Relaxed surfaces of Zr3N2GaBi (P21/m)

Miller indices refer to the conventional cell with roughly a = 5.7 Å, b = 3.3 Å, c = 12.4 Å, beta = 93.0°. A slab's termination, or an adsorbate's site, needn't be the most stable one. Unless it was free, the lattice is the bulk crystal's, which may come from another functional.

A (001) slab (2 Bi, 2 Ga, 4 N and 6 Zr atoms), relaxed in r2SCAN:
14
Lattice="3.2744 0 0 0 5.6262 0 0 0 25.1823" pbc="T T F"
Bi 0.819 1.3 7.397
Ga 2.456 4.255 7.816
Zr 2.456 0.474 9.991
Zr 0.819 3.257 9.958
N 2.456 2.356 11.301
N 0.819 5.142 11.284
Zr 0.819 1.406 12.591
Zr 2.456 4.221 12.591
N 2.456 0.484 13.899
N 0.819 3.27 13.881
Zr 2.456 2.369 15.224
Zr 0.819 5.153 15.191
Ga 0.819 1.371 17.366
Bi 2.456 4.327 17.786
